Relaxed structures: MgCl2 on SnSe

In the stack, the two sheets are strained by up to about 3% to share a cell.

The stack (Cl40Mg20Se24Sn24), relaxed in r2SCAN+rVV10:
108
Lattice="12.5315 0 0 0 18.0228 0 0 0 23.2586" pbc="T T F"
Sn 2.091 2.441 7.017
Sn 6.265 2.439 7.015
Sn 10.438 2.441 7.017
Sn 2.09 6.945 7.011
Sn 6.264 6.947 7.018
Sn 10.44 6.947 7.018
Sn 2.089 11.452 7.008
Sn 6.264 11.451 7.02
Sn 10.441 11.453 7.019
Sn 2.09 15.96 7.014
Sn 6.265 15.955 7.016
Sn 10.439 15.958 7.017
Se 4.177 4.319 7.247
Se 8.354 4.321 7.232
Se 12.53 4.318 7.241
Se -0.001 8.824 7.23
Se 4.175 8.825 7.244
Se 8.354 8.825 7.247
Se 4.177 13.331 7.246
Se 8.354 13.33 7.236
Se 12.53 13.333 7.239
Se 4.179 17.837 7.249
Se 8.352 17.836 7.22
Se 12.528 17.837 7.249
Se 2.09 2.066 9.695
Se 6.266 2.071 9.689
Se 10.437 2.069 9.696
Se 2.087 6.569 9.686
Se 6.262 6.579 9.694
Se 10.445 6.576 9.697
Se 2.086 11.085 9.679
Se 6.261 11.077 9.699
Se 10.446 11.079 9.699
Se 2.089 15.594 9.687
Se 6.266 15.581 9.694
Se 10.438 15.584 9.697
Sn -0.001 0.186 9.924
Sn 4.177 0.186 9.924
Sn 8.35 0.179 9.893
Sn 0.001 4.684 9.915
Sn 4.175 4.689 9.921
Sn 8.351 4.695 9.905
Sn 0.005 9.19 9.902
Sn 4.169 9.196 9.918
Sn 8.355 9.199 9.923
Sn 0.004 13.704 9.911
Sn 4.171 13.704 9.92
Sn 8.353 13.695 9.911
Cl 2.395 0.173 13.494
Cl 8.667 0.179 13.518
Cl 5.527 1.971 13.501
Cl 11.796 1.972 13.498
Cl 2.396 3.774 13.493
Cl 8.667 3.762 13.512
Cl 5.535 5.571 13.495
Cl 11.796 5.576 13.499
Cl 2.398 7.387 13.493
Cl 8.664 7.378 13.493
Cl 5.539 9.186 13.501
Cl 11.788 9.187 13.513
Cl 2.396 10.982 13.498
Cl 8.661 10.985 13.494
Cl 5.538 12.783 13.5
Cl 11.79 12.778 13.509
Cl 2.397 14.58 13.492
Cl 8.666 14.591 13.5
Cl 5.532 16.396 13.494
Cl 11.798 16.392 13.494
Mg 0.316 0.178 14.875
Mg 6.575 0.179 14.886
Mg 3.444 1.972 14.884
Mg 9.716 1.973 14.903
Mg 0.319 3.764 14.873
Mg 6.578 3.763 14.882
Mg 3.443 5.584 14.862
Mg 9.708 5.584 14.863
Mg 0.311 7.372 14.863
Mg 6.578 7.371 14.862
Mg 3.447 9.19 14.877
Mg 9.708 9.191 14.885
Mg 0.314 10.984 14.894
Mg 6.578 10.984 14.886
Mg 3.45 12.775 14.873
Mg 9.71 12.774 14.884
Mg 0.31 14.595 14.863
Mg 6.575 14.596 14.863
Mg 3.444 16.383 14.862
Mg 9.71 16.383 14.863
Cl 1.356 5.577 16.248
Cl 7.621 5.577 16.25
Cl 4.489 7.38 16.248
Cl 4.487 14.587 16.249
Cl 1.357 16.39 16.248
Cl 4.484 0.167 16.258
Cl 10.757 0.166 16.26
Cl 1.358 1.972 16.261
Cl 7.621 1.972 16.266
Cl 4.485 3.778 16.256
Cl 10.757 3.78 16.258
Cl 10.753 7.379 16.251
Cl 1.354 9.178 16.257
Cl 7.62 9.178 16.256
Cl 4.491 10.984 16.263
Cl 10.754 10.983 16.268
Cl 1.355 12.79 16.254
Cl 7.621 12.789 16.255
Cl 10.753 14.588 16.251
Cl 7.621 16.39 16.251
